Relaxed surfaces of La6Nd4Ir23 (C2/m)

Miller indices refer to the conventional cell with roughly a = 48.9 Å, b = 5.5 Å, c = 9.4 Å, beta = 101.1°. A slab's termination, or an adsorbate's site, needn't be the most stable one. Unless it was free, the lattice is the bulk crystal's, which may come from another functional.

A (201) slab (46 Ir, 12 La and 8 Nd atoms), relaxed in r2SCAN with the first 30 atoms held:
66
Lattice="5.4535 0 0 2.7267 27.9009 0 0 0 24.2427" pbc="T T F"
Ir 5.453 12.464 10.348
Ir 5.453 9.735 10.602
Nd 2.727 19.289 10.694
Ir 5.453 7.062 10.808
Ir 4.146 27.428 10.902
Ir 6.761 27.428 10.902
Ir 5.453 4.371 11.078
Ir 5.453 1.704 11.238
Nd 2.727 13.879 11.162
Ir 4.104 22.053 11.421
Ir 6.803 22.053 11.421
Nd 2.727 8.455 11.624
Nd 2.727 2.786 11.934
Ir 4.093 16.655 11.885
Ir 6.814 16.655 11.885
Nd 5.453 25.115 12.308
Ir 1.367 11.245 12.358
Ir 4.087 11.245 12.358
Nd 5.453 19.446 12.619
Ir 1.377 5.848 12.822
Ir 4.077 5.848 12.822
Ir 2.727 26.197 13.005
Nd 5.453 14.022 13.081
Ir 2.727 23.529 13.165
Ir 1.419 0.473 13.341
Ir 4.034 0.473 13.341
Ir 2.727 20.839 13.435
Nd 5.453 8.612 13.549
Ir 2.727 18.165 13.641
Ir 2.727 15.437 13.895
Ir 4.089 19.03 8.071
Ir 6.818 19.03 8.071
La 5.453 0.355 8.271
La 2.727 21.664 8.364
La 2.727 16.531 8.777
Ir 2.727 0.765 9.026
Ir 1.39 8.293 8.969
Ir 4.063 8.293 8.969
La 2.727 10.864 9.23
Ir 1.341 2.907 9.294
Ir 4.112 2.907 9.294
Ir 5.453 25.847 9.291
Ir 5.453 23.338 9.543
La 2.727 5.57 9.581
Ir 5.453 20.626 9.625
Ir 5.453 17.746 9.916
Ir 5.453 15.022 10.244
La 2.727 24.734 10.222
La 5.453 3.167 14.02
Ir 2.727 12.879 13.999
Ir 2.727 10.155 14.327
Ir 2.727 7.275 14.617
Ir 2.727 4.563 14.7
La 5.453 22.331 14.662
Ir 4.068 24.994 14.949
Ir 6.839 24.994 14.949
Ir 2.727 2.054 14.952
La 5.453 17.037 15.012
Ir 5.453 27.136 15.216
Ir 4.117 19.608 15.274
Ir 6.79 19.608 15.274
La 5.453 11.37 15.466
La 5.453 6.237 15.878
La 2.727 27.546 15.972
Ir 1.362 8.871 16.171
Ir 4.091 8.871 16.171

A (201) slab (46 Ir, 12 La and 8 Nd atoms), relaxed in r2SCAN with the first 39 atoms held:
66
Lattice="5.4535 0 0 2.7267 27.9009 0 0 0 24.2427" pbc="T T F"
Ir 4.089 19.03 6.821
Ir 6.818 19.03 6.821
La 5.453 0.355 7.021
La 2.727 21.664 7.114
La 2.727 16.531 7.527
Ir 1.39 8.293 7.719
Ir 4.063 8.293 7.719
Ir 2.727 0.765 7.776
Ir 1.341 2.907 8.044
Ir 4.112 2.907 8.044
La 2.727 10.864 7.98
Ir 5.453 25.847 8.041
La 2.727 5.57 8.331
Ir 5.453 23.338 8.293
Ir 5.453 20.626 8.375
Ir 5.453 17.746 8.666
Ir 5.453 15.022 8.994
La 2.727 24.734 8.972
Ir 5.453 12.464 9.098
Ir 5.453 9.735 9.352
Nd 2.727 19.289 9.444
Ir 5.453 7.062 9.558
Ir 4.146 27.428 9.652
Ir 6.761 27.428 9.652
Ir 5.453 4.371 9.828
Nd 2.727 13.879 9.912
Ir 5.453 1.704 9.988
Ir 4.104 22.053 10.171
Ir 6.803 22.053 10.171
Nd 2.727 8.455 10.374
Ir 4.093 16.655 10.635
Ir 6.814 16.655 10.635
Nd 2.727 2.786 10.684
Ir 1.367 11.245 11.108
Ir 4.087 11.245 11.108
Nd 5.453 25.115 11.058
Nd 5.453 19.446 11.369
Ir 1.377 5.848 11.572
Ir 4.077 5.848 11.572
Ir 2.727 26.164 11.656
Nd 5.453 13.999 11.791
Ir 2.727 23.513 11.928
Ir 1.369 0.502 12.089
Ir 4.084 0.502 12.089
Ir 2.727 20.896 12.148
Nd 5.453 8.605 12.227
Ir 2.727 17.988 12.428
Ir 2.727 15.325 12.543
La 5.453 3.203 12.777
Ir 2.727 12.812 12.759
Ir 2.727 10.104 13.056
Ir 2.727 4.55 13.447
Ir 2.727 7.26 13.36
La 5.453 22.337 13.422
Ir 2.727 2.036 13.674
La 5.453 16.999 13.741
Ir 4.067 24.998 13.676
Ir 6.84 24.998 13.676
Ir 5.453 27.14 13.927
Ir 4.1 19.571 13.953
Ir 6.807 19.571 13.953
La 5.453 11.344 14.206
La 5.453 6.261 14.633
La 2.727 27.512 14.707
Ir 1.36 8.854 14.908
Ir 4.094 8.854 14.908

A (201) slab with N added as an adsorbate (46 Ir, 12 La, 1 N and 8 Nd atoms), relaxed in r2SCAN with the first 39 atoms held:
67
Lattice="5.4535 0 0 2.7267 27.9009 0 0 0 24.2427" pbc="T T F"
Ir 4.089 19.03 6.821
Ir 6.818 19.03 6.821
La 5.453 0.355 7.021
La 2.727 21.664 7.114
La 2.727 16.531 7.527
Ir 1.39 8.293 7.719
Ir 4.063 8.293 7.719
Ir 2.727 0.765 7.776
Ir 1.341 2.907 8.044
Ir 4.112 2.907 8.044
La 2.727 10.864 7.98
Ir 5.453 25.847 8.041
La 2.727 5.57 8.331
Ir 5.453 23.338 8.293
Ir 5.453 20.626 8.375
Ir 5.453 17.746 8.666
Ir 5.453 15.022 8.994
La 2.727 24.734 8.972
Ir 5.453 12.464 9.098
Ir 5.453 9.735 9.352
Nd 2.727 19.289 9.444
Ir 5.453 7.062 9.558
Ir 4.146 27.428 9.652
Ir 6.761 27.428 9.652
Ir 5.453 4.371 9.828
Nd 2.727 13.879 9.912
Ir 5.453 1.704 9.988
Ir 4.104 22.053 10.171
Ir 6.803 22.053 10.171
Nd 2.727 8.455 10.374
Ir 4.093 16.655 10.635
Ir 6.814 16.655 10.635
Nd 2.727 2.786 10.684
Ir 1.367 11.245 11.108
Ir 4.087 11.245 11.108
Nd 5.453 25.115 11.058
Nd 5.453 19.446 11.369
Ir 1.377 5.848 11.572
Ir 4.077 5.848 11.572
Ir 2.726 26.14 11.653
Nd 5.453 14.005 11.79
Ir 2.721 23.51 11.9
Ir 1.368 0.47 12.072
Ir 4.101 0.506 12.101
Ir 2.726 20.877 12.145
Nd 5.452 8.624 12.222
Ir 2.725 18.001 12.415
Ir 2.727 15.338 12.543
La 5.382 3.183 12.815
Ir 2.725 12.83 12.753
Ir 2.725 10.134 13.054
Ir 2.722 7.329 13.355
La 5.443 22.299 13.431
Ir 2.663 4.755 13.553
La 5.451 16.997 13.742
Ir 4.076 24.923 13.685
Ir 6.828 24.923 13.685
Ir 2.628 1.833 13.822
Ir 5.459 27.079 13.875
Ir 4.105 19.561 13.964
Ir 6.801 19.566 13.961
La 5.439 11.383 14.207
N 1.932 3.379 14.582
La 5.415 6.324 14.661
La 2.717 27.394 14.706
Ir 1.338 8.911 14.902
Ir 4.088 8.898 14.917

A (201) slab with N added as an adsorbate (46 Ir, 12 La, 1 N and 8 Nd atoms), relaxed in r2SCAN with the first 39 atoms held:
67
Lattice="5.4535 0 0 2.7267 27.9009 0 0 0 24.2427" pbc="T T F"
Ir 4.089 19.03 6.821
Ir 6.818 19.03 6.821
La 5.453 0.355 7.021
La 2.727 21.664 7.114
La 2.727 16.531 7.527
Ir 1.39 8.293 7.719
Ir 4.063 8.293 7.719
Ir 2.727 0.765 7.776
Ir 1.341 2.907 8.044
Ir 4.112 2.907 8.044
La 2.727 10.864 7.98
Ir 5.453 25.847 8.041
La 2.727 5.57 8.331
Ir 5.453 23.338 8.293
Ir 5.453 20.626 8.375
Ir 5.453 17.746 8.666
Ir 5.453 15.022 8.994
La 2.727 24.734 8.972
Ir 5.453 12.464 9.098
Ir 5.453 9.735 9.352
Nd 2.727 19.289 9.444
Ir 5.453 7.062 9.558
Ir 4.146 27.428 9.652
Ir 6.761 27.428 9.652
Ir 5.453 4.371 9.828
Nd 2.727 13.879 9.912
Ir 5.453 1.704 9.988
Ir 4.104 22.053 10.171
Ir 6.803 22.053 10.171
Nd 2.727 8.455 10.374
Ir 4.093 16.655 10.635
Ir 6.814 16.655 10.635
Nd 2.727 2.786 10.684
Ir 1.367 11.245 11.108
Ir 4.087 11.245 11.108
Nd 5.453 25.115 11.058
Nd 5.453 19.446 11.369
Ir 1.377 5.848 11.572
Ir 4.077 5.848 11.572
Ir 2.727 26.181 11.655
Nd 5.452 13.953 11.767
Ir 2.728 23.537 11.912
Ir 1.367 0.51 12.092
Ir 4.083 0.509 12.091
Nd 5.455 8.606 12.225
Ir 2.727 20.932 12.169
Ir 2.728 17.997 12.43
Ir 2.725 15.319 12.54
La 5.453 3.204 12.779
Ir 2.726 12.805 12.765
Ir 2.73 10.106 13.058
Ir 2.723 4.556 13.447
Ir 2.729 7.268 13.353
La 5.456 22.357 13.359
Ir 2.729 2.046 13.677
La 5.457 16.8 13.749
Ir 4.064 25.008 13.676
Ir 6.841 25.009 13.677
Ir 5.451 27.147 13.927
Ir 3.995 19.539 14.041
Ir 6.914 19.539 14.042
La 5.459 11.346 14.217
La 5.46 6.255 14.631
La 2.725 27.506 14.723
Ir 4.102 8.849 14.904
Ir 1.355 8.856 14.906
N 5.454 18.885 15.027

A (201) slab with N added as an adsorbate (46 Ir, 12 La, 1 N and 8 Nd atoms), relaxed in r2SCAN with the first 39 atoms held:
67
Lattice="5.4535 0 0 2.7267 27.9009 0 0 0 24.2427" pbc="T T F"
Ir 4.089 19.03 6.821
Ir 6.818 19.03 6.821
La 5.453 0.355 7.021
La 2.727 21.664 7.114
La 2.727 16.531 7.527
Ir 1.39 8.293 7.719
Ir 4.063 8.293 7.719
Ir 2.727 0.765 7.776
Ir 1.341 2.907 8.044
Ir 4.112 2.907 8.044
La 2.727 10.864 7.98
Ir 5.453 25.847 8.041
La 2.727 5.57 8.331
Ir 5.453 23.338 8.293
Ir 5.453 20.626 8.375
Ir 5.453 17.746 8.666
Ir 5.453 15.022 8.994
La 2.727 24.734 8.972
Ir 5.453 12.464 9.098
Ir 5.453 9.735 9.352
Nd 2.727 19.289 9.444
Ir 5.453 7.062 9.558
Ir 4.146 27.428 9.652
Ir 6.761 27.428 9.652
Ir 5.453 4.371 9.828
Nd 2.727 13.879 9.912
Ir 5.453 1.704 9.988
Ir 4.104 22.053 10.171
Ir 6.803 22.053 10.171
Nd 2.727 8.455 10.374
Ir 4.093 16.655 10.635
Ir 6.814 16.655 10.635
Nd 2.727 2.786 10.684
Ir 1.367 11.245 11.108
Ir 4.087 11.245 11.108
Nd 5.453 25.115 11.058
Nd 5.453 19.446 11.369
Ir 1.377 5.848 11.572
Ir 4.077 5.848 11.572
Ir 2.727 26.166 11.656
Nd 5.333 13.991 11.818
Ir 2.729 23.519 11.934
Ir 1.368 0.502 12.091
Ir 4.087 0.503 12.09
Nd 5.46 8.594 12.231
Ir 2.721 20.912 12.154
Ir 2.733 18.03 12.419
Ir 2.615 15.466 12.622
La 5.453 3.199 12.775
Ir 2.6 12.689 12.878
Ir 2.72 10.093 13.069
Ir 2.725 4.535 13.441
Ir 2.73 7.247 13.358
La 5.448 22.348 13.435
N 1.644 14.161 13.607
Ir 2.728 2.029 13.679
Ir 4.068 25.006 13.677
Ir 6.839 25.003 13.677
La 5.418 17.014 13.76
Ir 5.456 27.145 13.933
Ir 4.115 19.586 13.957
Ir 6.796 19.602 13.951
La 5.375 11.321 14.243
La 5.472 6.234 14.635
La 2.728 27.503 14.719
Ir 1.351 8.82 14.908
Ir 4.1 8.835 14.912

A (201) slab with O added as an adsorbate (46 Ir, 12 La, 8 Nd and 1 O atoms), relaxed in r2SCAN with the first 39 atoms held:
67
Lattice="5.4535 0 0 2.7267 27.9009 0 0 0 24.2427" pbc="T T F"
Ir 4.089 19.03 6.821
Ir 6.818 19.03 6.821
La 5.453 0.355 7.021
La 2.727 21.664 7.114
La 2.727 16.531 7.527
Ir 1.39 8.293 7.719
Ir 4.063 8.293 7.719
Ir 2.727 0.765 7.776
Ir 1.341 2.907 8.044
Ir 4.112 2.907 8.044
La 2.727 10.864 7.98
Ir 5.453 25.847 8.041
La 2.727 5.57 8.331
Ir 5.453 23.338 8.293
Ir 5.453 20.626 8.375
Ir 5.453 17.746 8.666
Ir 5.453 15.022 8.994
La 2.727 24.734 8.972
Ir 5.453 12.464 9.098
Ir 5.453 9.735 9.352
Nd 2.727 19.289 9.444
Ir 5.453 7.062 9.558
Ir 4.146 27.428 9.652
Ir 6.761 27.428 9.652
Ir 5.453 4.371 9.828
Nd 2.727 13.879 9.912
Ir 5.453 1.704 9.988
Ir 4.104 22.053 10.171
Ir 6.803 22.053 10.171
Nd 2.727 8.455 10.374
Ir 4.093 16.655 10.635
Ir 6.814 16.655 10.635
Nd 2.727 2.786 10.684
Ir 1.367 11.245 11.108
Ir 4.087 11.245 11.108
Nd 5.453 25.115 11.058
Nd 5.453 19.446 11.369
Ir 1.377 5.848 11.572
Ir 4.077 5.848 11.572
Ir 2.727 26.167 11.652
Nd 5.452 13.975 11.776
Ir 2.729 23.52 11.914
Ir 1.367 0.505 12.093
Ir 4.089 0.506 12.092
Nd 5.454 8.605 12.224
Ir 2.727 20.923 12.178
Ir 2.727 17.987 12.427
Ir 2.724 15.335 12.543
La 5.454 3.204 12.78
Ir 2.726 12.815 12.762
Ir 2.73 10.108 13.058
La 5.454 22.336 13.349
Ir 2.724 4.553 13.446
Ir 2.727 7.267 13.352
Ir 2.729 2.042 13.672
Ir 4.067 24.989 13.678
Ir 6.841 24.988 13.678
La 5.455 16.872 13.819
Ir 5.455 27.13 13.913
Ir 3.977 19.514 14.042
Ir 6.931 19.513 14.041
La 5.46 11.349 14.208
La 5.455 6.256 14.63
La 2.727 27.488 14.715
Ir 4.102 8.849 14.903
Ir 1.353 8.856 14.904
O 5.454 18.767 15.162

A (201) slab with O added as an adsorbate (46 Ir, 12 La, 8 Nd and 1 O atoms), relaxed in r2SCAN with the first 39 atoms held:
67
Lattice="5.4535 0 0 2.7267 27.9009 0 0 0 24.2427" pbc="T T F"
Ir 4.089 19.03 6.821
Ir 6.818 19.03 6.821
La 5.453 0.355 7.021
La 2.727 21.664 7.114
La 2.727 16.531 7.527
Ir 1.39 8.293 7.719
Ir 4.063 8.293 7.719
Ir 2.727 0.765 7.776
Ir 1.341 2.907 8.044
Ir 4.112 2.907 8.044
La 2.727 10.864 7.98
Ir 5.453 25.847 8.041
La 2.727 5.57 8.331
Ir 5.453 23.338 8.293
Ir 5.453 20.626 8.375
Ir 5.453 17.746 8.666
Ir 5.453 15.022 8.994
La 2.727 24.734 8.972
Ir 5.453 12.464 9.098
Ir 5.453 9.735 9.352
Nd 2.727 19.289 9.444
Ir 5.453 7.062 9.558
Ir 4.146 27.428 9.652
Ir 6.761 27.428 9.652
Ir 5.453 4.371 9.828
Nd 2.727 13.879 9.912
Ir 5.453 1.704 9.988
Ir 4.104 22.053 10.171
Ir 6.803 22.053 10.171
Nd 2.727 8.455 10.374
Ir 4.093 16.655 10.635
Ir 6.814 16.655 10.635
Nd 2.727 2.786 10.684
Ir 1.367 11.245 11.108
Ir 4.087 11.245 11.108
Nd 5.453 25.115 11.058
Nd 5.453 19.446 11.369
Ir 1.377 5.848 11.572
Ir 4.077 5.848 11.572
Nd 5.453 13.99 11.743
Ir 2.727 26.16 11.655
Ir 2.73 23.497 11.949
Ir 1.37 0.501 12.093
Ir 4.083 0.501 12.093
Ir 2.725 20.904 12.169
Nd 5.454 8.702 12.275
Ir 2.725 15.32 12.49
Ir 2.727 17.946 12.474
Ir 2.724 12.811 12.716
La 5.452 3.192 12.776
Ir 2.733 10.176 13.123
Ir 2.724 4.568 13.444
Ir 2.737 7.28 13.37
La 5.459 22.347 13.453
Ir 2.728 2.056 13.672
Ir 4.066 25.005 13.674
Ir 6.841 25.005 13.676
La 5.453 16.571 13.817
Ir 4.153 19.549 13.915
Ir 6.756 19.546 13.917
Ir 5.454 27.142 13.93
O 5.448 14.199 14.105
La 5.454 11.831 14.237
La 5.489 6.25 14.613
La 2.728 27.513 14.717
Ir 1.295 8.875 14.886
Ir 4.131 8.883 14.891
